Relaxed structures: Fm-3m Au(100) on Pnma PbBr2(100)

10 cells of Au(100) on 2 of PbBr2(100), with [021] along [010]; the film is strained by +4.1% and +2.9% in the plane and −6.5% along its normal. The learned potential PET-MAD placed the film on the substrate, for up to three pairs of terminations. DFT then relaxed up to 6 Å on each side of the interface, with the rest of the substrate held and the rest of the film rigid, and the same atoms of each slab alone.

The interface (Au60Br40Pb20), relaxed in r2SCAN+rVV10:
120
Lattice="9.4634 0 0 0 9.5743 0 0 0 46.08" pbc="T T F"
Br 3.577 6.446 7.135
Br 8.309 6.446 7.135
Br 1.194 9.353 8.048
Br 5.926 9.353 8.048
Pb 1.25 6.343 8.904
Pb 5.982 6.343 8.904
Pb 3.546 1.094 9.47
Pb 8.278 1.094 9.47
Br 3.551 4.074 9.863
Br 8.283 4.074 9.863
Br 3.545 8.073 10.977
Br 8.276 8.073 10.977
Br 1.185 1.616 11.431
Br 5.917 1.616 11.431
Br 1.183 5.545 12.315
Br 5.915 5.545 12.315
Pb 1.183 8.703 13.057
Pb 5.915 8.703 13.057
Pb 3.549 3.916 13.313
Pb 8.28 3.916 13.313
Br 3.549 0.75 14.048
Br 8.28 0.75 14.048
Br 3.549 6.341 15.045
Br 8.28 6.341 15.045
Br 1.183 3.233 15.33
Br 5.915 3.233 15.33
Br 1.183 8.825 16.327
Br 5.915 8.825 16.327
Pb 1.183 5.658 17.063
Pb 5.915 5.658 17.063
Pb 3.549 0.871 17.318
Pb 8.28 0.871 17.318
Br 3.549 4.037 18.054
Br 8.28 4.037 18.054
Br 3.549 8.021 19.051
Br 8.28 8.021 19.051
Br 1.183 1.554 19.336
Br 5.915 1.554 19.336
Br 1.183 5.537 20.333
Br 5.915 5.537 20.333
Pb 1.183 8.703 21.068
Pb 5.915 8.703 21.068
Pb 3.549 3.916 21.323
Pb 8.28 3.916 21.323
Br 8.25 0.745 22.031
Br 3.57 0.73 22.139
Br 8.259 6.421 22.887
Br 3.551 6.477 22.851
Br 1.082 3.223 23.425
Br 5.81 3.319 23.451
Br 1.18 8.972 24.582
Pb 1.161 6.009 24.659
Br 6.025 8.978 24.806
Pb 8.4 1.297 25.032
Pb 4.068 1.657 25.169
Br 3.268 4.557 26.385
Br 8.553 5.555 26.72
Br 6.263 2.39 26.95
Pb 5.617 6.393 26.965
Br 1.046 1.788 27.151
Au 1.696 0.052 29.225
Au 9.405 6.257 29.224
Au 2.744 7.003 29.24
Au 5.429 8.086 29.23
Au 4.376 1.209 29.281
Au 0.696 3.415 29.294
Au 3.581 4.136 29.292
Au 8.244 8.932 29.321
Au 7.481 2.2 29.414
Au 6.312 5.019 29.371
Au 2.569 2.231 31.144
Au 6.381 0.312 31.217
Au 9.331 1.261 31.182
Au 5.413 3.102 31.21
Au 8.301 4.209 31.206
Au 1.686 5.14 31.206
Au 7.34 6.983 31.173
Au 0.722 7.971 31.231
Au 3.557 8.926 31.239
Au 4.5 6.072 31.25
Au 1.661 0.324 33.137
Au 7.362 2.236 33.112
Au 0.726 3.183 33.128
Au 3.546 4.127 33.138
Au 6.397 5.078 33.135
Au 9.234 6.061 33.144
Au 5.468 7.97 33.136
Au 8.29 8.934 33.139
Au 4.492 1.263 33.15
Au 2.604 7.008 33.16
Au 6.397 0.309 35.057
Au 9.236 1.266 35.057
Au 2.611 2.224 35.057
Au 5.451 3.181 35.057
Au 8.29 4.139 35.057
Au 1.665 5.096 35.057
Au 4.504 6.054 35.057
Au 7.343 7.011 35.057
Au 0.719 7.968 35.057
Au 3.558 8.926 35.057
Au 1.665 0.306 37.005
Au 4.504 1.264 37.005
Au 7.343 2.221 37.005
Au 0.719 3.179 37.005
Au 3.558 4.136 37.005
Au 6.397 5.094 37.005
Au 9.236 6.051 37.005
Au 2.611 7.008 37.005
Au 5.45 7.966 37.005
Au 8.289 8.923 37.005
Au 6.398 0.309 38.908
Au 9.237 1.266 38.908
Au 2.613 2.224 38.908
Au 5.452 3.181 38.908
Au 8.291 4.138 38.908
Au 1.667 5.096 38.908
Au 4.505 6.053 38.908
Au 7.345 7.011 38.908
Au 0.72 7.968 38.908
Au 3.559 8.925 38.908

The strained slab of Fm-3m Au(100) alone (Au60), relaxed in r2SCAN+rVV10:
60
Lattice="9.4634 0 0 0 9.5743 0 0 0 23.04" pbc="T T F"
Au 1.66 0.305 6.747
Au 4.499 1.263 6.747
Au 7.338 2.22 6.747
Au 0.713 3.177 6.747
Au 3.552 4.135 6.747
Au 6.391 5.092 6.747
Au 9.23 6.05 6.747
Au 2.606 7.007 6.747
Au 5.445 7.965 6.747
Au 8.284 8.922 6.747
Au 6.391 0.305 8.636
Au 9.23 1.262 8.636
Au 2.606 2.22 8.636
Au 5.445 3.177 8.636
Au 8.284 4.135 8.636
Au 1.659 5.092 8.636
Au 4.498 6.049 8.636
Au 7.337 7.007 8.636
Au 0.713 7.964 8.636
Au 3.552 8.922 8.636
Au 1.659 0.305 10.568
Au 4.498 1.262 10.568
Au 7.337 2.22 10.568
Au 0.713 3.177 10.568
Au 3.552 4.135 10.568
Au 6.391 5.092 10.568
Au 9.23 6.049 10.568
Au 2.605 7.007 10.568
Au 5.444 7.964 10.568
Au 8.283 8.922 10.568
Au 6.391 0.305 12.49
Au 9.23 1.262 12.49
Au 2.605 2.22 12.49
Au 5.444 3.177 12.49
Au 8.283 4.135 12.49
Au 1.659 5.092 12.49
Au 4.498 6.049 12.49
Au 7.337 7.007 12.49
Au 0.713 7.964 12.49
Au 3.552 8.922 12.49
Au 1.659 0.302 14.438
Au 4.498 1.26 14.438
Au 7.337 2.217 14.438
Au 0.712 3.175 14.438
Au 3.551 4.132 14.438
Au 6.39 5.089 14.438
Au 9.229 6.047 14.438
Au 2.605 7.004 14.438
Au 5.444 7.962 14.438
Au 8.283 8.919 14.438
Au 6.392 0.304 16.34
Au 9.231 1.262 16.34
Au 2.607 2.219 16.34
Au 5.446 3.177 16.34
Au 8.285 4.134 16.34
Au 1.66 5.092 16.34
Au 4.499 6.049 16.34
Au 7.338 7.006 16.34
Au 0.714 7.964 16.34
Au 3.553 8.921 16.34

The interface (Au60Br40Pb20), relaxed in r2SCAN+rVV10:
120
Lattice="9.4634 0 0 0 9.5743 0 0 0 48" pbc="T T F"
Br 1.184 4.79 7.228
Br 5.916 4.79 7.228
Pb 3.547 3.89 8.724
Pb 8.279 3.89 8.724
Br 3.549 6.201 10.287
Br 8.281 6.201 10.287
Br 1.186 3.035 10.755
Br 5.917 3.035 10.755
Br 1.182 8.888 11.5
Br 5.914 8.888 11.5
Pb 1.183 5.577 12.337
Pb 5.915 5.577 12.337
Pb 3.545 0.784 12.698
Pb 8.276 0.784 12.698
Br 3.548 4.048 13.419
Br 8.279 4.048 13.419
Br 3.549 8.021 14.408
Br 8.28 8.021 14.408
Br 1.183 1.554 14.693
Br 5.915 1.554 14.693
Br 1.183 5.537 15.69
Br 5.915 5.537 15.69
Pb 1.183 8.703 16.426
Pb 5.915 8.703 16.426
Pb 3.549 3.916 16.681
Pb 8.28 3.916 16.681
Br 3.549 0.75 17.416
Br 8.28 0.75 17.416
Br 3.549 6.341 18.413
Br 8.28 6.341 18.413
Br 1.183 3.233 18.698
Br 5.915 3.233 18.698
Br 1.183 8.825 19.695
Br 5.915 8.825 19.695
Pb 1.183 5.658 20.431
Pb 5.915 5.658 20.431
Pb 3.549 0.871 20.686
Pb 8.28 0.871 20.686
Br 3.549 4.037 21.422
Br 8.28 4.037 21.422
Br 3.549 8.021 22.419
Br 8.28 8.021 22.419
Br 1.183 1.554 22.704
Br 5.915 1.554 22.704
Br 1.173 5.562 23.792
Br 5.923 5.593 23.804
Pb 1.181 8.71 24.388
Pb 5.918 8.742 24.394
Pb 3.621 3.831 24.712
Pb 8.204 3.835 24.763
Br 3.589 0.344 25.736
Br 8.24 0.357 25.754
Br 1.205 2.826 26.279
Br 5.886 3.108 26.546
Br 3.435 6.063 26.825
Br 8.402 6.01 26.887
Pb 1.228 4.766 28.361
Pb 5.829 5.284 28.865
Br 3.441 2.536 29.023
Br 8.411 2.669 29.042
Au 8.68 0.938 31.021
Au 5.12 3.23 31.011
Au 7.816 4.42 31.032
Au 6.838 7.137 31.028
Au 5.851 0.236 31.135
Au 1.903 2.086 31.103
Au 3.946 6.146 31.059
Au 0.261 7.903 31.118
Au 3.058 8.891 31.149
Au 1.178 5.225 31.193
Au 6.885 2.253 32.92
Au 3.057 4.09 32.933
Au 1.14 0.296 33.04
Au 4.008 1.329 32.953
Au 0.17 3.176 32.951
Au 5.86 5.102 32.963
Au 8.691 6.082 33.068
Au 2.132 7.042 33.111
Au 4.945 7.959 33.057
Au 7.786 8.912 33.057
Au 5.89 0.358 34.922
Au 8.711 1.309 34.928
Au 2.11 2.233 34.909
Au 4.942 3.186 34.911
Au 7.776 4.123 34.92
Au 1.159 5.071 34.924
Au 4.013 6.019 34.939
Au 6.814 7.007 34.954
Au 0.198 7.98 34.971
Au 3.059 8.973 34.955
Au 1.154 0.318 36.852
Au 3.993 1.276 36.852
Au 6.832 2.233 36.852
Au 0.208 3.191 36.852
Au 3.047 4.148 36.852
Au 5.886 5.106 36.852
Au 8.725 6.063 36.852
Au 2.1 7.02 36.852
Au 4.939 7.978 36.852
Au 7.778 8.935 36.852
Au 5.886 0.316 38.8
Au 8.725 1.273 38.8
Au 2.1 2.231 38.8
Au 4.939 3.188 38.8
Au 7.778 4.146 38.8
Au 1.154 5.103 38.8
Au 3.993 6.06 38.8
Au 6.832 7.018 38.8
Au 0.207 7.975 38.8
Au 3.047 8.933 38.8
Au 1.155 0.318 40.702
Au 3.994 1.275 40.702
Au 6.833 2.233 40.702
Au 0.209 3.19 40.702
Au 3.048 4.148 40.702
Au 5.887 5.105 40.702
Au 8.726 6.062 40.702
Au 2.102 7.02 40.702
Au 4.941 7.977 40.702
Au 7.78 8.935 40.702
